Relaxed structures: Fm-3m Rb2O(111) on P63/mmc Na3P(0001)

7 cells of Rb2O(111) on 7 of Na3P(0001), with [1-32] along [5-4-10]; the film is strained by +3.3% and +3.3% in the plane and −4.0% along its normal. The learned potential PET-MAD placed the film on the substrate, for up to three pairs of terminations. DFT then relaxed up to 6 Å on each side of the interface, with the rest of the substrate held and the rest of the film rigid, and the same atoms of each slab alone.

The interface (126 Na, 35 O, 42 P and 70 Rb atoms), relaxed in r2SCAN+rVV10:
273
Lattice="-2.4495 12.7281 0 -9.7981 -8.4854 0 0 0 57.6" pbc="T T F"
Na -9.797 -2.825 7.134
Na -4.898 -2.825 7.134
Na -7.347 1.418 7.134
Na -2.448 1.418 7.134
Na -9.797 5.66 7.134
Na -4.898 5.66 7.134
Na -2.448 9.903 7.134
P -9.8 -5.657 8.552
Na -7.348 -4.243 8.618
P -7.35 -1.414 8.552
P -2.451 -1.414 8.552
Na -9.797 0 8.618
Na -4.899 0 8.618
Na 0.001 0 8.618
P -9.8 2.829 8.552
P -4.901 2.829 8.552
Na -7.348 4.243 8.618
Na -2.449 4.243 8.618
P -7.35 7.072 8.552
P -2.451 7.072 8.552
Na -4.899 8.486 8.618
Na -9.805 -2.831 10.065
Na -4.906 -2.831 10.065
Na -7.356 1.411 10.065
Na -2.457 1.411 10.065
Na -9.805 5.654 10.065
Na -4.906 5.654 10.065
Na -2.457 9.897 10.065
Na -9.81 -5.657 11.455
Na -7.36 -1.414 11.455
Na -2.461 -1.414 11.455
Na -9.81 2.828 11.455
Na -4.911 2.828 11.455
Na -7.36 7.071 11.455
Na -2.461 7.071 11.455
Na -7.349 -4.243 12.928
P -9.798 -2.828 12.928
P -4.899 -2.828 12.928
Na -9.798 0 12.928
Na -4.899 0 12.928
Na 0 0 12.928
P -7.349 1.414 12.928
P -2.45 1.414 12.928
Na -7.349 4.243 12.928
Na -2.45 4.243 12.928
P -9.798 5.657 12.928
P -4.899 5.657 12.928
Na -4.899 8.485 12.928
P -2.45 9.9 12.928
Na -9.798 -5.657 14.399
Na -7.349 -1.414 14.399
Na -2.45 -1.414 14.399
Na -9.798 2.828 14.399
Na -4.899 2.829 14.399
Na -7.349 7.071 14.399
Na -2.45 7.071 14.399
Na -9.798 -2.828 15.825
Na -4.899 -2.828 15.825
Na -7.349 1.414 15.825
Na -2.45 1.414 15.825
Na -9.798 5.657 15.825
Na -4.899 5.657 15.825
Na -2.45 9.9 15.825
P -9.798 -5.657 17.296
Na -7.349 -4.243 17.296
P -7.349 -1.414 17.296
P -2.45 -1.414 17.296
Na -9.798 0 17.296
Na -4.899 0 17.296
Na 0 0 17.296
P -9.798 2.828 17.296
P -4.899 2.829 17.296
Na -7.349 4.243 17.296
Na -2.45 4.243 17.296
P -7.349 7.071 17.296
P -2.45 7.071 17.296
Na -4.899 8.485 17.296
Na -9.798 -2.828 18.767
Na -4.899 -2.828 18.767
Na -7.349 1.414 18.767
Na -2.45 1.414 18.767
Na -9.798 5.657 18.767
Na -4.899 5.657 18.767
Na -2.45 9.9 18.767
Na -9.798 -5.657 20.192
Na -7.349 -1.414 20.192
Na -2.45 -1.414 20.192
Na -9.798 2.828 20.192
Na -4.899 2.829 20.192
Na -7.349 7.071 20.192
Na -2.45 7.071 20.192
Na -7.349 -4.243 21.663
P -9.798 -2.828 21.663
P -4.899 -2.828 21.663
Na -9.798 0 21.663
Na -4.899 0 21.663
Na 0 0 21.663
P -7.349 1.414 21.663
P -2.45 1.414 21.663
Na -7.349 4.243 21.663
Na -2.45 4.243 21.663
P -9.798 5.657 21.663
P -4.899 5.657 21.663
Na -4.899 8.485 21.663
P -2.45 9.9 21.663
Na -9.798 -5.657 23.134
Na -7.349 -1.414 23.134
Na -2.45 -1.414 23.134
Na -9.798 2.828 23.134
Na -4.899 2.829 23.134
Na -7.349 7.071 23.134
Na -2.45 7.071 23.134
Na -9.798 -2.828 24.559
Na -4.899 -2.828 24.559
Na -7.349 1.414 24.559
Na -2.45 1.414 24.559
Na -9.798 5.657 24.559
Na -4.899 5.657 24.559
Na -2.45 9.9 24.559
P -9.798 -5.657 26.03
Na -7.349 -4.243 26.03
P -7.349 -1.414 26.03
P -2.45 -1.414 26.03
Na -9.798 0 26.03
Na -4.899 0 26.03
Na 0 0 26.03
P -9.798 2.828 26.03
P -4.899 2.829 26.03
Na -7.349 4.243 26.03
Na -2.45 4.243 26.03
P -7.349 7.071 26.03
P -2.45 7.071 26.03
Na -4.899 8.485 26.03
Na -9.826 -2.832 27.446
Na -7.299 1.382 27.439
Na -2.475 9.898 27.434
Na -4.905 -2.847 27.503
Na -4.906 5.639 27.505
Na -9.777 5.72 27.487
Na -2.459 1.412 27.55
Na -9.707 2.858 28.739
Na -7.383 -1.526 28.94
Na -7.269 7.084 28.98
Na -2.56 7.15 29.026
Na -9.741 -5.615 29.128
Na -2.502 -1.513 29.084
Na -4.906 2.852 29.135
Na -9.806 -0.054 29.822
Na -0.078 -0.037 29.846
Na -2.364 4.342 29.862
Na -5.043 0.019 29.997
P -7.487 1.367 30.235
Na -7.255 4.208 30.237
P -2.38 9.947 30.24
Na -7.334 -4.391 30.332
P -9.782 -2.785 30.258
P -4.957 -2.824 30.428
P -9.743 5.527 30.362
P -4.862 5.672 30.429
P -2.455 1.434 30.533
Na -4.884 8.578 30.498
Na -9.81 2.677 31.399
Na -7.643 -1.893 31.991
Na -7.163 6.973 32.067
Na -2.099 7.973 32.204
Na -9.309 -7.191 32.346
Na -3.483 -0.826 32.275
Na -3.278 3.665 32.347
Rb -5.805 1.97 32.922
Rb -9.88 -4.239 33.197
Rb -3.192 11.103 33.417
Rb -9.193 0.121 33.679
Rb -8.636 4.713 33.687
Rb -4.324 6.477 33.701
Rb -5.358 -3.117 33.805
O -8.062 -2.404 34.303
O -7.031 6.928 34.407
O -2.286 8.621 34.425
O -8.953 -7.629 34.477
O -3.535 -1.079 34.498
O -3.028 4.129 34.491
O -7.733 2.204 34.753
Rb -2.058 1.382 34.923
Rb -7.342 -5.358 35.31
Rb -6.319 -0.33 35.428
Rb -1.32 6.223 35.422
Rb -5.029 9.198 35.436
Rb -10.417 2.596 35.506
Rb -5.816 4.216 35.496
Rb -9.103 -7.508 37.243
Rb -8.213 -2.629 37.194
Rb -6.92 6.986 37.234
Rb -3.595 -0.825 37.262
Rb -2.957 3.896 37.254
Rb -2.296 8.796 37.313
Rb -7.609 2.141 37.428
O -7.215 -5.316 38.196
O -6.515 -0.467 38.196
O -1.966 1.351 38.196
O -10.364 2.563 38.196
O -5.815 4.381 38.196
O -1.266 6.2 38.196
O -5.115 9.23 38.196
Rb -10.016 -4.917 39.119
Rb -5.467 -3.098 39.119
Rb -9.316 -0.068 39.119
Rb -4.767 1.75 39.119
Rb -8.616 4.781 39.119
Rb -4.067 6.599 39.119
Rb -3.367 11.448 39.119
Rb -7.216 -5.32 40.995
Rb -6.516 -0.472 40.995
Rb -1.967 1.347 40.995
Rb -10.366 2.559 40.995
Rb -5.817 4.377 40.995
Rb -1.267 6.196 40.995
Rb -5.117 9.226 40.995
O -10.014 -4.912 41.914
O -5.465 -3.094 41.914
O -9.314 -0.063 41.914
O -4.765 1.755 41.914
O -8.614 4.785 41.914
O -4.065 6.604 41.914
O -3.365 11.453 41.914
Rb -8.966 -7.543 42.837
Rb -8.266 -2.694 42.837
Rb -3.717 -0.876 42.837
Rb -7.566 2.155 42.837
Rb -3.017 3.973 42.837
Rb -6.867 7.003 42.837
Rb -2.317 8.822 42.837
Rb -10.016 -4.916 44.713
Rb -5.467 -3.098 44.713
Rb -9.316 -0.067 44.713
Rb -4.767 1.751 44.713
Rb -8.616 4.781 44.713
Rb -4.067 6.6 44.713
Rb -3.367 11.448 44.713
O -8.964 -7.539 45.632
O -8.264 -2.69 45.632
O -3.715 -0.871 45.632
O -7.565 2.159 45.632
O -3.015 3.977 45.632
O -6.865 7.008 45.632
O -2.316 8.826 45.632
Rb -7.215 -5.322 46.545
Rb -6.515 -0.473 46.545
Rb -1.966 1.345 46.545
Rb -10.364 2.557 46.545
Rb -5.815 4.375 46.545
Rb -1.266 6.194 46.545
Rb -5.115 9.224 46.545
Rb -8.962 -7.54 48.457
Rb -8.262 -2.691 48.457
Rb -3.713 -0.873 48.457
Rb -7.563 2.157 48.457
Rb -3.014 3.976 48.457
Rb -6.863 7.006 48.457
Rb -2.314 8.825 48.457
O -7.212 -5.326 49.352
O -6.512 -0.477 49.352
O -1.963 1.342 49.352
O -10.361 2.554 49.352
O -5.812 4.372 49.352
O -1.263 6.19 49.352
O -5.112 9.221 49.352
Rb -10.012 -4.917 50.459
Rb -5.463 -3.099 50.459
Rb -9.312 -0.068 50.459
Rb -4.763 1.75 50.459
Rb -8.612 4.781 50.459
Rb -4.063 6.599 50.459
Rb -3.363 11.448 50.459

The strained slab of Fm-3m Rb2O(111) alone (35 O and 70 Rb atoms), relaxed in r2SCAN+rVV10:
105
Lattice="-2.4495 12.7281 0 -9.7981 -8.4854 0 0 0 30.24" pbc="T T F"
Rb -10.014 -4.915 6.658
Rb -5.465 -3.097 6.658
Rb -9.314 -0.067 6.658
Rb -4.765 1.752 6.658
Rb -8.614 4.782 6.658
Rb -4.065 6.601 6.658
Rb -3.365 11.45 6.658
O -8.966 -7.543 7.696
O -8.266 -2.694 7.696
O -3.717 -0.876 7.696
O -7.566 2.155 7.696
O -3.017 3.973 7.696
O -6.866 7.004 7.696
O -2.317 8.822 7.696
Rb -7.215 -5.319 8.589
Rb -6.516 -0.47 8.589
Rb -1.966 1.348 8.589
Rb -10.365 2.56 8.589
Rb -5.816 4.378 8.589
Rb -1.266 6.197 8.589
Rb -5.116 9.227 8.589
Rb -8.965 -7.54 10.489
Rb -8.265 -2.691 10.489
Rb -3.716 -0.873 10.489
Rb -7.565 2.158 10.489
Rb -3.016 3.976 10.489
Rb -6.865 7.006 10.489
Rb -2.316 8.825 10.489
O -7.214 -5.314 11.4
O -6.514 -0.465 11.4
O -1.965 1.353 11.4
O -10.363 2.565 11.4
O -5.814 4.384 11.4
O -1.265 6.202 11.4
O -5.114 9.232 11.4
Rb -10.015 -4.914 12.323
Rb -5.466 -3.096 12.323
Rb -9.315 -0.066 12.323
Rb -4.766 1.753 12.323
Rb -8.616 4.783 12.323
Rb -4.066 6.601 12.323
Rb -3.366 11.45 12.323
Rb -7.216 -5.318 14.199
Rb -6.516 -0.469 14.199
Rb -1.967 1.349 14.199
Rb -10.365 2.561 14.199
Rb -5.816 4.379 14.199
Rb -1.267 6.198 14.199
Rb -5.116 9.228 14.199
O -10.013 -4.91 15.118
O -5.464 -3.092 15.118
O -9.313 -0.061 15.118
O -4.764 1.757 15.118
O -8.614 4.788 15.118
O -4.064 6.606 15.118
O -3.365 11.455 15.118
Rb -8.965 -7.541 16.041
Rb -8.265 -2.692 16.041
Rb -3.716 -0.874 16.041
Rb -7.566 2.157 16.041
Rb -3.017 3.975 16.041
Rb -6.866 7.005 16.041
Rb -2.317 8.824 16.041
Rb -10.015 -4.914 17.917
Rb -5.466 -3.096 17.917
Rb -9.315 -0.065 17.917
Rb -4.766 1.753 17.917
Rb -8.615 4.784 17.917
Rb -4.066 6.602 17.917
Rb -3.366 11.451 17.917
O -8.963 -7.536 18.836
O -8.264 -2.688 18.836
O -3.715 -0.869 18.836
O -7.564 2.161 18.836
O -3.015 3.98 18.836
O -6.864 7.01 18.836
O -2.315 8.828 18.836
Rb -7.214 -5.32 19.749
Rb -6.514 -0.471 19.749
Rb -1.965 1.347 19.749
Rb -10.364 2.559 19.749
Rb -5.814 4.378 19.749
Rb -1.265 6.196 19.749
Rb -5.115 9.226 19.749
Rb -8.962 -7.538 21.661
Rb -8.262 -2.689 21.661
Rb -3.713 -0.871 21.661
Rb -7.562 2.16 21.661
Rb -3.013 3.978 21.661
Rb -6.862 7.009 21.661
Rb -2.313 8.827 21.661
O -7.211 -5.323 22.556
O -6.511 -0.475 22.556
O -1.962 1.344 22.556
O -10.361 2.556 22.556
O -5.811 4.374 22.556
O -1.262 6.192 22.556
O -5.112 9.223 22.556
Rb -10.011 -4.915 23.663
Rb -5.462 -3.096 23.663
Rb -9.311 -0.066 23.663
Rb -4.762 1.753 23.663
Rb -8.611 4.783 23.663
Rb -4.062 6.601 23.663
Rb -3.362 11.45 23.663
